Relaxed structures: P63/mmc Re(0001) on P-3m1 Er2O2Se(0001)

7 cells of Re(0001) on 4 of Er2O2Se(0001), with [41-50] along [11-20]; the film is strained by +3.5% and +3.5% in the plane and −2.2% along its normal. The learned potential PET-MAD placed the film on the substrate, for up to three pairs of terminations. DFT then relaxed up to 6 Å on each side of the interface, with the rest of the substrate held and the rest of the film rigid, and the same atoms of each slab alone.

The interface (Er24O24Re42Se12), relaxed in r2SCAN+rVV10:
102
Lattice="7.5344 0 0 -3.7672 6.5249 0 0 0 44.8" pbc="T T F"
O 0 2.175 6.623
O 3.767 2.175 6.623
O -1.883 5.437 6.623
O 1.884 5.437 6.623
Er 1.882 1.087 7.207
Er 5.65 1.087 7.207
Er -0.001 4.349 7.207
Er 3.766 4.349 7.207
Se 0 0.002 9.212
Se 3.767 0.002 9.212
Se -1.884 3.264 9.212
Se 1.883 3.264 9.212
Er -0.004 2.174 11.215
Er 3.764 2.174 11.215
Er -1.887 5.436 11.215
Er 1.88 5.436 11.215
O 1.884 1.087 11.806
O 5.651 1.087 11.806
O 0 4.35 11.806
O 3.767 4.35 11.806
O 0 2.175 13.49
O 3.767 2.175 13.49
O -1.884 5.438 13.49
O 1.884 5.438 13.49
Er 1.884 1.087 14.047
Er 5.651 1.087 14.047
Er 0 4.35 14.047
Er 3.767 4.35 14.047
Se 0 0 16.004
Se 3.767 0 16.004
Se -1.884 3.263 16.004
Se 1.884 3.263 16.004
Er 0 2.175 17.961
Er 3.767 2.175 17.961
Er -1.884 5.438 17.961
Er 1.884 5.438 17.961
O 1.884 1.087 18.518
O 5.651 1.087 18.518
O 0 4.35 18.518
O 3.767 4.35 18.518
O 0 2.175 20.202
O 3.767 2.175 20.202
O -1.884 5.438 20.202
O 1.884 5.438 20.202
Er 1.884 1.087 20.76
Er 5.652 1.088 20.762
Er 3.767 4.349 20.762
Er -0.001 4.351 20.762
Se 0.019 0.007 22.716
Se 3.752 0.013 22.716
Se 1.88 3.243 22.716
Se -1.884 3.263 22.714
Er -0.029 2.159 24.67
Er 3.765 2.207 24.671
Er -1.855 5.423 24.671
Er 1.885 5.438 24.665
O 5.557 1.077 25.149
O 0.054 4.277 25.15
O 3.806 4.435 25.153
O 1.883 1.089 25.414
Re 5.165 0.585 27.308
Re 0.684 4.189 27.306
Re 3.568 5.035 27.311
Re 0.329 1.293 27.483
Re 2.833 2.341 27.485
Re -1.884 3.269 27.474
Re -1.28 6.173 27.484
Re 6.675 0.151 29.436
Re 2.436 3.948 29.436
Re 0.312 5.716 29.434
Re 1.885 1.095 29.529
Re 4.572 2.011 29.468
Re -0.253 2.966 29.467
Re -2.433 4.835 29.47
Re 5.108 0.469 31.736
Re 0.253 1.406 31.742
Re 2.966 2.344 31.743
Re -1.885 3.268 31.729
Re 0.807 4.198 31.735
Re 3.497 5.134 31.734
Re -1.341 6.057 31.743
Re 6.726 0.167 33.837
Re 1.883 1.099 33.837
Re 4.573 2.031 33.837
Re -0.27 2.964 33.837
Re 2.421 3.896 33.837
Re -2.423 4.828 33.837
Re 0.268 5.76 33.837
Re 5.11 0.479 36.063
Re 0.266 1.411 36.063
Re 2.957 2.343 36.063
Re -1.887 3.275 36.063
Re 0.804 4.207 36.063
Re 3.495 5.139 36.063
Re -1.349 6.072 36.063
Re 6.722 0.167 38.095
Re 1.879 1.099 38.095
Re 4.569 2.032 38.095
Re -0.274 2.964 38.095
Re 2.417 3.896 38.095
Re -2.427 4.828 38.095
Re 0.264 5.76 38.095

The strained slab of P63/mmc Re(0001) alone (Re42), relaxed in r2SCAN+rVV10:
42
Lattice="7.5344 0 0 -3.7672 6.5249 0 0 0 24" pbc="T T F"
Re 5.114 0.47 6.661
Re 0.271 1.402 6.661
Re 2.961 2.334 6.661
Re -1.883 3.266 6.661
Re 0.809 4.198 6.662
Re 3.5 5.13 6.661
Re -1.344 6.063 6.661
Re 6.731 0.162 8.691
Re 1.888 1.094 8.691
Re 4.579 2.026 8.691
Re -0.265 2.958 8.691
Re 2.426 3.891 8.691
Re -2.418 4.823 8.691
Re 0.273 5.755 8.691
Re 5.114 0.463 10.965
Re 0.27 1.395 10.965
Re 2.961 2.327 10.965
Re 5.652 3.259 10.965
Re 0.808 4.191 10.965
Re 3.499 5.123 10.965
Re -1.344 6.056 10.965
Re 6.729 0.162 13.066
Re 1.886 1.094 13.066
Re 4.577 2.026 13.066
Re -0.267 2.958 13.066
Re 2.424 3.89 13.066
Re -2.42 4.823 13.066
Re 0.271 5.755 13.066
Re 5.113 0.473 15.292
Re 0.269 1.406 15.292
Re 2.96 2.338 15.292
Re -1.883 3.27 15.292
Re 0.807 4.202 15.292
Re 3.498 5.134 15.292
Re -1.345 6.066 15.292
Re 6.725 0.162 17.324
Re 1.882 1.094 17.324
Re 4.573 2.026 17.324
Re -0.271 2.958 17.324
Re 2.42 3.89 17.324
Re -2.424 4.823 17.324
Re 0.267 5.755 17.324
